Relaxed surfaces of Ir2Ti3Nb (P4mm)

Miller indices refer to the conventional cell with roughly a = 3.0 Å, c = 10.2 Å. A slab's termination, or an adsorbate's site, needn't be the most stable one. Unless it was free, the lattice is the bulk crystal's, which may come from another functional.

A (110) slab with Ir4Ti8 beyond the crystal's formula (10 Ir, 3 Nb and 17 Ti atoms), relaxed in r2SCAN:
30
Lattice="4.3397 0 0 0 9.973 0 0 0 23.4594" pbc="T T F"
Ti 2.17 1.447 7.382
Ti 0 3.589 7.438
Ti 0 6.505 7.362
Ti 2.17 8.521 7.372
Ir 0 0 7.535
Ir 2.17 5.077 7.55
Ti 0 1.578 9.518
Nb 2.17 3.334 9.527
Ti 2.17 6.687 9.52
Ti 0 8.35 9.523
Ir 0 5.095 9.584
Ir 2.17 9.957 9.563
Ti 2.17 1.553 11.73
Nb 0 3.368 11.73
Ir 2.17 5.079 11.73
Ti 0 6.677 11.73
Ti 2.17 8.365 11.73
Ir 0 9.963 11.73
Ti 0 1.578 13.941
Nb 2.17 3.334 13.933
Ir 0 5.095 13.875
Ti 2.17 6.687 13.939
Ti 0 8.35 13.937
Ir 2.17 9.957 13.896
Ir 0 0 15.924
Ir 2.17 5.077 15.909
Ti 0 3.589 16.021
Ti 2.17 1.447 16.077
Ti 0 6.505 16.098
Ti 2.17 8.521 16.088

A (110) slab with Ir4Ti8 beyond the crystal's formula (20 Ir, 8 Nb and 32 Ti atoms), relaxed in r2SCAN:
60
Lattice="8.6794 0 0 0 9.973 0 0 0 23.4594" pbc="T T F"
Ti 2.164 1.462 7.359
Ti 6.516 1.462 7.359
Nb 0 3.439 7.367
Ti 0 6.497 7.365
Ti 4.34 6.504 7.354
Ti 2.179 8.528 7.368
Ti 6.501 8.528 7.368
Ir 0 0.031 7.527
Ir 4.34 0.018 7.528
Ti 4.34 3.59 7.476
Ir 2.139 5.053 7.561
Ir 6.54 5.053 7.561
Ti 0 1.552 9.534
Ti 4.34 1.584 9.517
Nb 2.155 3.343 9.548
Nb 6.525 3.343 9.548
Ti 2.172 6.695 9.515
Ti 6.508 6.695 9.515
Ti 0 8.355 9.513
Ti 4.34 8.355 9.511
Ir 0 5.14 9.604
Ir 4.34 5.104 9.581
Ir 2.169 9.955 9.56
Ir 6.51 9.955 9.56
Ti 2.17 1.546 11.73
Ti 6.51 1.546 11.73
Nb 0 3.375 11.733
Nb 4.34 3.375 11.726
Ir 2.17 5.093 11.73
Ir 6.51 5.093 11.73
Ti 0 6.695 11.732
Ti 4.34 6.695 11.728
Ti 2.17 8.369 11.73
Ti 6.51 8.369 11.73
Ir 0 9.962 11.736
Ir 4.34 9.962 11.724
Ti 0 1.584 13.943
Ti 4.34 1.552 13.925
Nb 2.185 3.343 13.912
Nb 6.495 3.343 13.912
Ir 0 5.104 13.878
Ir 4.34 5.14 13.855
Ti 2.168 6.695 13.945
Ti 6.512 6.695 13.945
Ti 0 8.355 13.949
Ti 4.34 8.355 13.946
Ir 2.17 9.955 13.9
Ir 6.509 9.955 13.9
Ir 0 0.018 15.932
Ir 4.34 0.031 15.932
Ir 2.2 5.053 15.898
Ir 6.479 5.053 15.898
Ti 0 3.59 15.983
Ti 2.176 1.462 16.101
Ti 6.503 1.462 16.101
Nb 4.34 3.439 16.092
Ti 0 6.504 16.106
Ti 4.34 6.497 16.094
Ti 2.161 8.528 16.092
Ti 6.519 8.528 16.092

A (110) slab (10 Ir, 5 Nb and 15 Ti atoms), relaxed in r2SCAN:
30
Lattice="4.3397 0 0 0 9.973 0 0 0 23.4594" pbc="T T F"
Ti 2.17 1.474 7.341
Nb 0 3.452 7.408
Ti 0 6.501 7.353
Ti 2.17 8.528 7.365
Ir 0 0.042 7.519
Ir 2.17 5.045 7.573
Ti 0 1.555 9.532
Ti 2.17 6.705 9.511
Ti 0 8.358 9.502
Nb 2.17 3.35 9.568
Ir 0 5.148 9.593
Ir 2.17 9.951 9.554
Ti 2.17 1.534 11.73
Nb 0 3.38 11.73
Ir 2.17 5.11 11.73
Ti 0 6.708 11.73
Ti 2.17 8.376 11.73
Ir 0 9.957 11.73
Ti 0 1.555 13.927
Nb 2.17 3.35 13.892
Ir 0 5.148 13.867
Ti 2.17 6.705 13.948
Ir 2.17 9.951 13.905
Ti 0 8.358 13.957
Ir 0 0.042 15.94
Ir 2.17 5.045 15.887
Ti 2.17 1.474 16.119
Nb 0 3.452 16.052
Ti 0 6.501 16.106
Ti 2.17 8.528 16.094

A (110) slab with Nb3Ti3 beyond the crystal's formula (18 Ir, 12 Nb and 30 Ti atoms), relaxed in r2SCAN:
60
Lattice="4.3397 0 0 0 19.9461 0 0 0 23.4594" pbc="T T F"
Ti 2.17 1.49 7.325
Nb 2.17 4.926 7.328
Ti 2.17 8.532 7.34
Nb 0 3.344 7.383
Ti 0 6.542 7.44
Ti 2.17 11.447 7.355
Nb 0 13.439 7.419
Ti 0 16.485 7.36
Ti 2.17 18.512 7.36
Ir 0 0.024 7.528
Ir 0 10.014 7.537
Ir 2.17 15.036 7.579
Ti 0 1.576 9.543
Nb 2.17 3.377 9.545
Ti 2.17 6.679 9.507
Ti 0 8.365 9.52
Ti 0 11.533 9.54
Ti 2.17 16.693 9.516
Ti 0 18.353 9.515
Ir 2.17 0.003 9.557
Ir 0 5.11 9.567
Ir 2.17 9.95 9.56
Nb 2.17 13.333 9.573
Ir 0 15.136 9.597
Ir 0 0.011 11.73
Ti 2.17 1.589 11.73
Nb 0 3.394 11.73
Ir 2.17 5.097 11.73
Ti 0 6.684 11.73
Ti 2.17 8.353 11.73
Ir 0 9.949 11.73
Ti 2.17 11.499 11.73
Nb 0 13.361 11.73
Ir 2.17 15.102 11.73
Ti 0 16.7 11.73
Ti 2.17 18.379 11.73
Ir 2.17 0.003 13.903
Ti 0 1.576 13.916
Nb 2.17 3.377 13.914
Ir 0 5.11 13.892
Ti 0 8.365 13.939
Ir 2.17 9.95 13.9
Ti 0 11.533 13.92
Nb 2.17 13.333 13.886
Ir 0 15.136 13.862
Ti 2.17 16.693 13.943
Ti 0 18.353 13.945
Ti 2.17 6.679 13.953
Ir 0 0.024 15.931
Ir 0 10.014 15.923
Ir 2.17 15.036 15.88
Ti 0 6.542 16.019
Nb 0 13.439 16.041
Ti 2.17 1.49 16.134
Nb 0 3.344 16.077
Nb 2.17 4.926 16.131
Ti 2.17 8.532 16.119
Ti 2.17 11.447 16.105
Ti 0 16.485 16.099
Ti 2.17 18.512 16.1

A (110) slab with NbTi5 beyond the crystal's formula (18 Ir, 10 Nb and 32 Ti atoms), relaxed in r2SCAN:
60
Lattice="8.6794 0 0 0 9.973 0 0 0 23.4594" pbc="T T F"
Ti 2.17 1.526 7.34
Ti 2.17 4.811 7.347
Ti 2.17 8.558 7.334
Ti 6.51 1.502 7.362
Nb 4.406 3.353 7.359
Nb 8.614 3.353 7.359
Ti 4.376 6.535 7.439
Ti 8.643 6.535 7.439
Ti 6.51 8.565 7.355
Ir 0.006 0.034 7.537
Ir 4.334 0.034 7.537
Ir 6.51 5.081 7.552
Ti 4.341 1.573 9.549
Ti 8.678 1.573 9.549
Nb 2.17 3.356 9.549
Ti 2.17 6.693 9.494
Ti 6.51 6.702 9.519
Ti 0.009 8.378 9.526
Ti 4.331 8.378 9.526
Nb 6.51 3.396 9.551
Ir 0.055 5.135 9.575
Ir 4.285 5.135 9.575
Ir 2.17 9.968 9.558
Ir 6.51 9.97 9.565
Ir -0.001 0.001 11.73
Ir 4.34 0.001 11.73
Ti 2.17 1.595 11.73
Ti 6.51 1.558 11.73
Nb 4.359 3.403 11.73
Nb 8.66 3.403 11.73
Ir 2.17 5.105 11.73
Ir 6.51 5.097 11.73
Ti 4.342 6.705 11.73
Ti 8.677 6.705 11.73
Ti 2.17 8.38 11.73
Ti 6.51 8.378 11.73
Ti 4.341 1.573 13.91
Ti 8.678 1.573 13.91
Nb 2.17 3.356 13.91
Nb 6.51 3.396 13.909
Ir 0.055 5.135 13.885
Ir 4.285 5.135 13.885
Ti 6.51 6.702 13.941
Ti 0.009 8.378 13.933
Ti 4.331 8.378 13.933
Ir 2.17 9.968 13.902
Ir 6.51 9.97 13.894
Ti 2.17 6.693 13.966
Ir 0.006 0.034 15.922
Ir 4.334 0.034 15.922
Ir 6.51 5.081 15.907
Ti 4.376 6.535 16.021
Ti 8.643 6.535 16.021
Ti 2.17 1.526 16.12
Ti 6.51 1.502 16.097
Nb 4.406 3.353 16.101
Nb 8.614 3.353 16.101
Ti 2.17 4.811 16.113
Ti 2.17 8.558 16.125
Ti 6.51 8.565 16.105

A (110) slab with Nb3Ti3 beyond the crystal's formula (8 Ir, 7 Nb and 15 Ti atoms), relaxed in r2SCAN:
30
Lattice="4.3397 0 0 0 9.973 0 0 0 23.4594" pbc="T T F"
Ti 2.17 1.497 7.334
Nb 2.17 4.936 7.337
Ti 2.17 8.547 7.339
Nb 0 3.355 7.388
Ti 0 6.554 7.448
Ir 0 0.031 7.545
Ti 0 1.582 9.549
Nb 2.17 3.385 9.549
Ti 2.17 6.693 9.513
Ti 0 8.386 9.533
Ir 2.17 0.005 9.561
Ir 0 5.118 9.573
Ir 0 0.007 11.73
Ti 2.17 1.583 11.73
Nb 0 3.4 11.73
Ir 2.17 5.107 11.73
Ti 0 6.702 11.73
Ti 2.17 8.384 11.73
Ir 2.17 0.005 13.898
Ti 0 1.582 13.91
Nb 2.17 3.385 13.91
Ir 0 5.118 13.887
Ti 2.17 6.693 13.946
Ti 0 8.386 13.926
Ir 0 0.031 15.914
Ti 0 6.554 16.011
Ti 2.17 1.497 16.125
Nb 0 3.355 16.072
Nb 2.17 4.936 16.122
Ti 2.17 8.547 16.12

A (110) slab with NbTi5 beyond the crystal's formula (8 Ir, 5 Nb and 17 Ti atoms), relaxed in r2SCAN:
30
Lattice="4.3397 0 0 0 9.973 0 0 0 23.4594" pbc="T T F"
Ti 2.17 4.897 7.332
Ti 2.17 8.558 7.344
Ti 2.17 1.527 7.36
Nb 0 3.329 7.377
Ir 0 0.028 7.547
Ti 0 6.568 7.481
Ir 0 5.11 9.547
Ti 2.17 6.697 9.516
Ti 0 8.39 9.536
Ir 2.17 0.009 9.561
Ti 0 1.58 9.551
Nb 2.17 3.382 9.558
Ir 0 0.011 11.73
Ti 2.17 1.591 11.73
Nb 0 3.415 11.73
Ir 2.17 5.11 11.73
Ti 0 6.699 11.73
Ti 2.17 8.388 11.73
Ir 2.17 0.009 13.898
Ti 0 1.58 13.908
Nb 2.17 3.382 13.901
Ir 0 5.11 13.913
Ti 2.17 6.697 13.944
Ti 0 8.39 13.923
Ir 0 0.028 15.913
Ti 0 6.568 15.978
Ti 2.17 1.527 16.1
Nb 0 3.329 16.082
Ti 2.17 4.897 16.127
Ti 2.17 8.558 16.116

A (110) slab with Nb9Ti9 beyond the crystal's formula (14 Ir, 16 Nb and 30 Ti atoms), relaxed in r2SCAN:
60
Lattice="4.3397 0 0 0 19.9461 0 0 0 23.4594" pbc="T T F"
Nb 0 0.024 7.27
Nb 2.17 5.003 7.337
Ti 2.17 8.541 7.336
Ti 2.17 11.467 7.331
Nb 2.17 14.867 7.333
Ti 2.17 1.598 7.404
Nb 0 3.398 7.355
Ti 0 6.581 7.448
Nb 0 13.309 7.371
Ti 0 16.531 7.441
Ti 2.17 18.42 7.425
Ir 0 9.992 7.546
Ir 2.17 0.011 9.543
Ti 0 1.581 9.542
Ti 2.17 6.702 9.523
Ti 0 8.392 9.542
Ti 0 11.555 9.547
Nb 2.17 13.342 9.547
Ti 2.17 16.63 9.543
Ti 0 18.356 9.548
Nb 2.17 3.415 9.559
Ir 0 5.119 9.565
Ir 2.17 9.98 9.561
Ir 0 15.055 9.565
Ir 0 0.011 11.73
Ti 2.17 1.584 11.73
Nb 0 3.394 11.73
Ir 2.17 5.114 11.73
Ti 0 6.697 11.73
Ti 2.17 8.387 11.73
Ir 0 9.982 11.73
Ti 2.17 11.555 11.73
Nb 0 13.364 11.73
Ir 2.17 15.059 11.73
Ti 0 16.671 11.73
Ti 2.17 18.358 11.73
Ir 2.17 0.011 13.916
Ti 0 1.581 13.918
Nb 2.17 3.415 13.9
Ir 0 5.119 13.895
Ti 2.17 6.702 13.937
Ti 0 8.392 13.918
Ir 2.17 9.98 13.899
Ti 0 11.555 13.913
Nb 2.17 13.342 13.912
Ir 0 15.055 13.894
Ti 2.17 16.63 13.916
Ti 0 18.356 13.912
Ir 0 9.992 15.914
Ti 0 6.581 16.012
Ti 0 16.531 16.018
Ti 2.17 18.42 16.035
Ti 2.17 1.598 16.055
Nb 0 3.398 16.104
Nb 2.17 5.003 16.123
Ti 2.17 8.541 16.124
Ti 2.17 11.467 16.128
Nb 0 13.309 16.088
Nb 2.17 14.867 16.127
Nb 0 0.024 16.19
